Relaxed structures: amorphous Ta55Zr22Al15Si8 oxide

A learned potential made each cell by melting and quenching, and DFT then relaxed it at 0 K.

A cell of the glass, with its volume free (Al5O68Si2Ta17Zr7), relaxed in r2SCAN+rVV10:
99
Lattice="10.8381 0 0 0 10.8381 0 0 0 10.8381" pbc="T T T"
O 4.039 10.458 0.002
O 6.679 7.539 0.065
O 9.066 0.899 0.325
O 6.638 10.143 0.251
O 2.517 4.954 0.37
O 0.194 3.181 0.648
O 4.017 7.537 0.604
Al 9.412 2.599 0.744
Si 8.134 7.265 0.665
O 6.723 1.725 0.879
Ta 2.031 3.223 0.853
Ta 5.757 3.314 1.037
O 9.063 8.601 0.993
O 2.154 1.065 1.252
O 4.029 2.992 1.501
O 10.696 10.17 1.785
O 7.95 6.488 2.043
O 2.328 9.279 2.115
O 8.981 2.401 2.417
O 4.313 5.735 2.474
O 6.556 3.933 2.559
Zr 3.46 7.775 2.561
Ta 1.534 0.059 2.81
Zr 7.681 0.84 2.78
O 1.637 4.321 2.799
O 7.559 9.305 2.92
O 10.412 7.251 2.973
O 5.024 8.848 3.033
Ta 9.602 8.989 3.017
O 0.652 1.669 3.325
O 5.917 1.087 3.47
O 9.604 4.71 3.471
O 2.098 6.664 3.633
Ta 3.307 4.769 3.713
Zr 7.621 5.422 3.661
Ta 0.394 5.751 3.847
O 9.196 0.003 3.898
Si 6.383 8.672 3.904
O 3.996 3.124 4.111
O 0.432 9.66 4.131
Zr 10.061 2.705 4.198
O 6.494 7.098 4.292
O 2.671 0.184 4.415
O 7.976 2.175 4.661
Zr 5.773 2.522 4.846
O 9.142 8.537 4.91
O 6.244 4.546 5.022
O 0.686 4.112 5.104
O 6.289 9.509 5.293
O 3.513 5.556 5.401
O 8.307 5.95 5.569
O 10.818 6.401 5.611
Ta 10.139 10.223 5.691
O 10.351 1.337 5.844
O 4.426 1.498 6.113
Ta 3.019 0.181 6.272
O 9.425 3.539 6.384
Al 9.191 7.353 6.356
Zr 6.474 5.909 6.483
O 4.038 9.576 6.531
O 8.459 10.761 6.525
Ta 8.469 1.823 6.72
O 6.577 2.317 6.807
O 4.97 7.258 6.804
O 1.171 10.376 6.764
Ta 0.021 4.778 6.894
O 7.46 7.834 7.13
O 10.211 8.757 7.06
Ta 5.954 9.035 7.125
Ta 3.344 5.979 7.33
O 2.014 7.437 7.279
O 1.846 4.778 7.428
O 4.899 4.656 7.499
O 9.674 6.153 7.749
Al 5.191 1.471 7.788
Ta 1.086 8.797 8.1
O 6.165 10.806 8.059
O 3.446 0.973 8.218
O 7.28 4.936 8.343
O 8.55 1.889 8.565
O 10.488 4.059 8.74
Al 5.786 4.119 8.902
O 5.22 8.635 8.935
O 2.471 9.655 8.966
O 3.643 6.265 9.127
O 5.745 2.391 9.283
Ta 8.96 4.949 9.316
O 8.699 10.039 9.383
O 0.152 8.51 9.732
Zr 7.378 0.759 9.866
O 0.672 0.254 10.013
Ta 2.601 0.513 10.015
O 2.556 2.472 10.039
O 5.373 4.751 10.55
O 9.067 6.418 10.466
Ta 10.062 9.982 10.625
O 8.354 3.731 10.682
Ta 5.291 8.93 10.71
Al 3.92 5.876 10.78

A cell of the glass, with its volume free (Al5O70Si3Ta17Zr7), relaxed in r2SCAN+rVV10:
102
Lattice="10.9585 0 0 0 10.9585 0 0 0 10.9585" pbc="T T T"
O 0.722 4.074 0.047
Zr 6.469 7.758 0.029
O 2.934 6.025 0.059
O 10.65 9.756 0.122
O 9.187 3.702 0.241
O 3.422 0.259 0.258
O 5.633 9.772 0.281
Si 0.125 0.27 0.592
O 8.477 8.331 0.634
O 2.311 2.359 0.736
Ta 2.674 4.31 0.807
O 10.122 6.054 0.922
O 9.819 1.14 1.077
O 6.388 3.709 1.119
O 6.046 0.991 1.374
Ta 10.547 4.413 1.622
Ta 4.45 10.414 1.607
Al 9.567 7.485 1.685
O 2.925 9.214 1.755
O 1.119 0.23 1.92
O 5.831 7.322 1.887
Zr 8.105 0.586 1.954
O 4.04 3.863 2.016
Al 2.317 1.534 2.266
O 1.501 4.645 2.316
O 0.019 8.356 2.253
Ta 5.542 2.659 2.464
O 3.998 1.185 2.625
O 7.493 9.843 2.883
O 8.537 6.885 2.991
Ta 1.489 9.185 2.989
O 7.468 2.175 3.09
O 10.453 3.121 3.122
O 6.392 4.513 3.447
O 10.584 5.583 3.451
Zr 6.509 6.51 3.48
O 4.682 9.691 3.532
O 9.506 0.145 3.686
O 1.826 2.388 3.714
O 2.401 8.059 4.2
O 1.354 10.552 4.264
Zr 0.185 1.229 4.448
O 5.369 2.594 4.425
Ta 0.875 4.3 4.419
Ta 8.57 9.528 4.42
O 10.078 8.42 4.616
O 4.94 6.986 4.698
Ta 9.451 6.538 4.808
Ta 7.272 3.337 4.893
Ta 4.129 8.605 4.933
O 8.352 4.965 4.997
O 7.568 7.826 4.99
O 2.588 4.454 5.064
Zr 3.581 2.643 5.621
O 8.37 1.951 5.672
O 0.154 3.094 5.704
O 0.114 5.873 5.76
O 8.151 10.153 6.145
O 2.084 1.528 6.155
O 5.49 9.247 6.235
O 10.693 0.588 6.323
O 4.719 0.927 6.272
O 6.542 3.782 6.51
O 3.17 9.284 6.624
O 9.079 7.073 6.82
Al 0.683 1.975 7.134
O 0.693 8.404 7.101
Ta 8.876 0.809 7.198
Zr 7.058 8.298 7.2
O 6.495 6.493 7.333
O 3.981 3.391 7.377
Ta 4.417 10.63 7.507
Ta 10.77 6.874 7.63
Al 6.973 4.893 7.773
Al 1.994 9.149 7.951
O 10.002 2.191 8.078
O 7.337 0.943 8.209
O 0.281 5.191 8.414
O 9.482 10.334 8.449
O 3.493 5.665 8.528
O 5.899 9.948 8.54
O 2.566 10.767 8.492
O 1.496 2.56 8.622
Si 4.21 4.23 8.705
O 8.411 4.403 8.753
O 4.553 1.058 9.089
O 5.807 4.424 9.076
O 2.347 7.957 9.163
O 7.639 8.305 9.178
Zr 10.425 3.718 9.348
O 10.228 7.638 9.282
Si 3.389 6.851 9.649
Ta 2.658 1.481 9.821
Ta 6.412 0.462 9.883
O 4.856 7.431 9.899
Ta 9.247 9.159 9.911
O 3.547 3.46 10.02
O 6.9 2.229 10.169
O 0.883 0.851 10.274
Ta 7.362 4.094 10.537
O 7.983 10.727 10.715
O 7.262 5.92 10.841

A cell of the glass, with its volume free (Al4O69Si2Ta18Zr7), relaxed in r2SCAN+rVV10:
100
Lattice="11.2151 0 0 0 11.2151 0 0 0 11.2151" pbc="T T T"
O 0.809 1.158 0.092
O 5.367 3.169 0.142
Zr 1.495 3.047 0.226
O 7.834 1.591 0.252
O 3.793 8.749 0.331
O 7.117 6.801 0.564
Al 7.694 8.447 0.582
O 10.021 5.57 0.79
Si 1.165 10.986 0.835
Ta 6.817 5.044 1.018
O 3.121 2.417 1.159
O 9.331 8.527 1.217
O 2.446 6.835 1.332
Zr 4.449 10.357 1.338
O 5.688 0.964 1.408
O 4.937 5.305 1.51
O 2.657 11.05 1.482
O 1.222 4.433 1.587
O 6.578 9.388 1.604
Zr 0.389 6.21 1.972
O 0.066 10.723 2.004
Ta 7.73 1.59 2.198
Ta 4.552 2.81 2.26
O 8.602 11.021 2.271
O 6.531 3.175 2.351
O 9.123 2.803 2.636
O 7.953 5.206 2.566
Ta 3.471 5.914 2.672
Ta 9.964 9.517 2.662
O 0.069 8.083 3.086
O 4.872 9.911 3.288
O 3.698 4.116 3.364
Si 9.017 4.291 3.392
Ta 6.918 10.048 3.375
O 4.303 1.49 3.512
O 10.447 5.082 3.499
O 1.776 5.978 3.708
O 4.433 7.106 3.72
O 2.521 8.953 3.71
O 6.938 0.693 3.79
O 8.416 8.994 3.78
O 10.645 9.979 4.631
Ta 4.17 8.719 4.836
Ta 1.041 8.762 4.829
O 8.56 3.859 4.903
O 6.226 9.018 4.976
Al 3.992 1.02 5.135
Zr 0.625 5.088 5.224
O 2.47 1.758 5.572
O 0.31 7.196 5.647
O 3.835 10.526 5.597
O 0.078 3.069 5.675
O 8.539 7.259 5.971
O 2.654 8.384 6.125
O 5.239 1.574 6.212
O 1.192 10.288 6.184
O 10.184 5.158 6.445
O 4.944 7.541 6.419
Al 10.62 10.5 6.375
O 8.137 1.778 6.545
Ta 9.49 3.205 6.457
Ta 6.932 7.948 6.485
O 1.909 5.21 6.708
O 10.608 0.982 6.849
Ta 1.217 1.691 6.91
Zr 10.179 7.153 7.245
O 10.213 9.111 7.319
Ta 6.488 1.957 7.461
O 6.652 3.812 7.496
Ta 2.858 10.017 7.478
O 7.239 9.415 7.552
O 6.752 6.532 7.812
O 4.604 10.376 8.004
O 2.123 0.458 8.069
O 1.335 3.091 8.085
O 9.156 3.676 8.248
O 3.867 4.685 8.154
Zr 4.718 6.549 8.383
Ta 1.93 4.925 8.586
O 0.467 6.373 8.57
O 6.925 0.638 8.949
Zr 7.607 4.947 8.898
O 2.391 8.931 8.918
O 5.262 2.362 9.104
O 9.139 6.425 9.077
Ta 6.181 9.837 9.162
O 5.234 8.232 9.342
O 2.876 6.528 9.568
Al 4.556 3.869 9.758
O 5.67 5.283 9.785
O 0.408 4.344 10.051
O 2.842 3.839 10.153
Ta 10.576 5.887 10.266
O 7.548 9.299 10.3
O 5.214 10.921 10.592
Ta 6.118 1.444 10.686
Ta 2.278 8.095 10.714
O 7.844 4.306 10.808
O 0.517 7.135 11.126
O 1.207 9.63 11.131

A cell of the glass, with its volume free (Al5O70Si3Ta17Zr7), relaxed in r2SCAN+rVV10:
102
Lattice="11.0646 0 0 0 11.0646 0 0 0 11.0646" pbc="T T T"
Ta 0.358 10.701 0.135
O 2.042 0.405 0.213
O 7.672 0.416 0.27
O 9.189 4.924 0.275
O 4.534 7.444 0.258
O 4.672 1.318 0.507
O 6.453 5.985 0.5
O 11.014 6.784 0.509
O 0.867 3.89 0.693
Al 3.984 9.042 0.74
Ta 10.102 3.303 0.764
O 6.781 8.834 0.839
O 10.342 1.023 0.94
Ta 4.402 5.497 0.923
O 5.734 3.918 1.057
O 2.319 8.955 1.087
O 8.166 2.945 1.204
O 10.893 9.377 1.412
O 2.4 6.223 1.53
Ta 0.997 7.806 1.667
O 3.504 3.908 1.846
Zr 8.44 1.055 2.034
Ta 5.029 2.336 2.027
Al 1.894 4.58 1.954
O 4.662 9.546 2.285
O 6.521 1.323 2.583
Ta 6.717 9.303 2.648
O 10.121 2.762 2.772
O 4.75 6.202 2.834
O 8.27 10.25 2.816
O 3.722 1.503 3.105
O 1.18 1.299 3.524
O 0.812 7.722 3.516
O 7.224 7.703 3.454
O 1.332 4.578 3.614
O 5.562 3.416 3.888
Si 10.864 2 4.003
Al 4.119 9.74 4.001
Si 2.624 1.199 4.236
O 5.846 10.099 4.303
O 9.816 0.78 4.353
O 9.601 6.367 4.406
Ta 4.375 6.414 4.591
O 3.79 8.155 4.613
O 2.971 10.794 4.744
O 3.562 4.728 5.072
Ta 8.052 7.064 5.082
O 2.81 2.449 5.349
O 0.217 2.909 5.274
O 6.11 6.336 5.323
Zr 0.095 7.486 5.337
O 9.215 8.637 5.25
Ta 1.557 4.31 5.425
Ta 4.825 3.093 5.507
O 1.974 6.443 5.623
O 0.389 9.529 5.846
Ta 9.69 10.522 5.81
O 5.467 1.402 5.88
Al 6.151 10.882 5.857
O 7.872 10.817 6.108
O 11.008 5.253 6.246
O 8.257 5.45 6.417
O 5.252 9.777 6.838
O 10.734 0.655 6.95
O 5.572 4.14 6.874
O 7.508 7.719 6.944
Si 9.637 4.875 7.125
O 9.472 3.282 7.283
O 2.508 4.495 7.432
O 4.423 6.856 7.497
Zr 6.328 5.877 7.588
Zr 2.342 6.755 7.615
O 0.424 7.666 7.576
O 9.602 9.604 7.745
Zr 0.85 9.898 8.004
O 2.679 8.704 8.053
Ta 10.148 1.886 8.41
Ta 8.051 8.806 8.432
Zr 4.67 8.949 8.409
O 2.401 0.121 8.532
O 8.364 1.144 8.516
O 9.85 5.619 8.531
O 0.693 3.023 8.738
O 5.151 0.85 8.922
O 6.234 7.645 9.117
O 6.851 10.062 9.066
Ta 2.139 4.079 9.244
O 7.176 5.112 9.199
O 1.496 5.97 9.347
O 10.924 0.32 9.436
Zr 10.727 7.052 9.615
Ta 6.924 0.944 9.702
O 3.189 2.597 9.655
O 8.823 7.915 9.834
Ta 3.513 0.745 9.923
O 0.478 9.056 9.878
O 6.767 2.769 10.045
O 9.747 2.685 10.126
O 3.68 4.999 10.347
O 4.215 9.877 10.28
Al 6.283 7.558 10.869
Ta 7.358 4.341 10.951

A cell of the glass, with its volume free (Al5O68Si2Ta17Zr7), relaxed in r2SCAN+rVV10:
99
Lattice="10.9444 0 0 0 10.9444 0 0 0 10.9444" pbc="T T T"
Ta 8.915 8.064 0.008
O 8.033 1.083 0.061
O 3.532 1.909 0.108
Zr 1.623 2.087 0.333
Ta 9.215 2.526 0.59
O 1.268 0.063 0.74
O 7.706 9.355 0.688
Si 7.404 10.926 1.045
O 5.785 0.025 1.082
Ta 2.516 5.236 1.061
O 6.005 5.358 1.327
O 9.73 7.279 1.455
Ta 4.662 9.549 1.686
O 10.705 2.591 1.801
O 7.92 3.207 1.919
O 2.264 3.439 1.87
O 5.476 7.934 2.112
O 0.759 5.441 2.25
O 1.354 8.116 2.275
Ta 1.082 9.949 2.323
O 3.577 5.987 2.352
O 7.906 0.447 2.533
Al 0.06 7.003 2.54
O 3.116 9.998 2.623
O 10.218 9.752 2.717
Ta 5.468 6.139 2.993
Zr 0.829 3.641 3.35
O 5.091 4.194 3.525
Ta 7.051 3.565 3.557
O 7.2 5.484 3.678
O 5.259 10.278 3.678
O 3.294 1.583 3.963
O 6.126 1.899 4.027
O 1.319 10.802 4.016
Ta 6.911 0.007 4.114
O 7.802 9.298 4.077
O 10.149 7.337 4.152
Al 9.515 9.069 4.164
O 2.302 4.354 4.578
O 5.156 7.097 4.645
O 0.258 2.258 4.74
O 8.401 3.017 4.742
O 10.343 4.706 4.698
Zr 3.362 10.686 4.812
Zr 4.161 2.999 4.961
O 2.829 8.646 5.196
Al 0.413 0.566 5.403
Si 10.239 6.205 5.37
O 10.201 10.096 5.414
O 7.401 0.235 6.026
Ta 9.774 3.07 6.068
O 5.801 3.707 6.096
O 0.746 6.391 6.058
Ta 4.193 7.781 6.101
O 4.901 9.665 6.2
O 4.463 1.198 6.254
O 1.933 0.46 6.398
O 3.566 5.905 6.408
O 8.992 6.268 6.398
O 9.951 1.253 6.544
Ta 2.008 4.928 6.466
O 2.687 3.107 6.667
O 8.317 8.876 6.661
Al 9.061 10.518 6.73
O 0.202 3.971 7.231
Ta 5.863 0.148 7.393
O 8.575 3.489 7.438
O 5.826 7.6 7.359
Ta 7.717 7.34 7.478
Ta 3.003 1.425 7.804
Zr 6.595 3.604 7.855
O 3.251 7.897 8.078
O 6.639 1.6 8.201
O 1.807 5.568 8.378
O 9.806 10.519 8.351
O 4.099 10.893 8.435
O 7.075 5.567 8.473
O 4.19 2.75 8.561
O 6.402 9.839 8.676
O 1.632 1.155 9.111
O 8.412 7.959 9.069
O 1.279 9.22 9.124
Zr 10.81 4.691 9.165
Ta 1.641 7.341 9.19
Zr 4.747 8.792 9.16
O 10.745 6.698 9.47
Ta 0.118 10.68 9.648
O 6.137 3.697 10.015
O 5.353 7.121 10.065
Al 4.469 3.108 10.245
O 9.284 3.922 10.327
O 10.513 1.496 10.433
Ta 6.379 5.624 10.438
O 1.154 4.013 10.495
O 3.85 4.661 10.83
O 10.25 9.443 10.816
O 7.998 6.33 10.912
O 2.178 6.86 10.873
O 3.939 9.254 10.942

A cell of the glass, with its volume free (Al4O71Si3Ta18Zr7), relaxed in r2SCAN+rVV10:
103
Lattice="11.0719 0 0 0 11.0719 0 0 0 11.0719" pbc="T T T"
O 6.42 1.165 0.144
O 7.449 5.352 0.079
O 3.101 4.002 0.159
O 6.659 7.824 0.274
O 9.283 0.382 0.544
O 0.031 9.347 0.512
Zr 1.702 2.461 0.561
Ta 7.295 3.639 0.582
O 4.299 10.533 0.834
O 0.212 6.796 1.019
O 4.58 6.172 1.067
Si 5.723 0.179 1.261
Ta 10.962 11.048 1.308
O 11.031 1.943 1.486
O 6.866 10.158 1.546
O 5.612 3.552 1.587
O 0.259 4.334 1.609
O 2.66 8.552 1.616
O 1.86 0.312 1.816
Ta 4.006 4.51 1.821
O 8.59 3.382 1.89
Ta 7.075 8.321 2.009
Al 3.066 10.179 2.113
Si 0.691 5.77 2.164
O 2.303 5.785 2.237
O 8.236 6.762 2.336
Al 10.263 3.193 2.416
O 2.672 3.023 2.484
O 5.361 0.93 2.624
Zr 3.605 7.371 2.828
O 5.53 8.034 2.941
O 10.341 10.849 3.071
O 8.55 9.044 3.264
O 4.37 5.254 3.616
O 11.058 6.268 3.569
O 7.847 0.587 3.734
O 3.41 9.738 3.814
Si 8.975 10.503 3.893
O 10.921 3.108 4.044
Ta 8.937 6.841 4.087
Ta 6.27 1.624 4.226
Ta 2.504 2.444 4.33
O 6.941 3.321 4.344
O 4.285 2.144 4.521
O 2.694 7.046 4.632
O 8.86 5.062 4.723
O 7.42 7.498 4.981
O 1.846 0.813 5.059
O 10.065 7.731 5.347
O 2.397 3.937 5.385
Al 10.214 3.982 5.353
O 0.935 9.301 5.425
Ta 2.667 10.177 5.497
O 9.37 10.361 5.453
Zr 3.881 5.41 5.626
Zr 0.897 6.936 5.585
O 6.378 1.148 5.988
Ta 7.228 4.185 6.181
O 4.087 0.01 6.324
O 5.34 4.261 6.252
O 0.108 5.111 6.312
O 9.018 3.129 6.35
O 5.026 6.981 6.384
Ta 10.33 9.286 6.713
O 7.556 5.86 6.838
Ta 6.687 7.668 6.774
O 6.257 9.51 6.946
O 2.335 6.098 7.037
O 2.98 8.864 7.005
O 0.501 7.868 7.44
O 0.112 2.644 7.504
O 8.734 8.552 7.516
Ta 5.597 0.176 7.553
O 7.276 3.485 7.946
O 10.957 10.623 7.852
Zr 0.94 4.584 8.218
O 2.285 0.559 8.339
O 4.873 1.897 8.336
O 2.911 3.945 8.312
Ta 2.561 7.597 8.312
O 7.246 0.702 8.426
Ta 9.086 3.03 8.357
Ta 0.568 1.206 8.715
O 9.969 4.547 8.842
O 6.82 7.347 8.784
O 9.66 1.291 9.143
O 4.687 10.358 9.052
O 4.083 7.028 9.225
Al 8.269 8.28 9.218
O 1.264 6.346 9.439
Ta 4.076 3.109 9.468
O 1.895 8.869 9.713
O 0.98 2.972 9.788
O 9.723 7.598 9.888
O 5.462 4.288 9.973
O 8.003 9.799 9.985
Zr 3.051 10.715 9.997
Ta 8.023 0.555 10.168
O 8.12 2.749 10.191
Zr 5.724 6.367 10.302
Ta 0.333 7.765 10.542
O 0.938 0.561 10.561
O 3.39 1.626 10.613
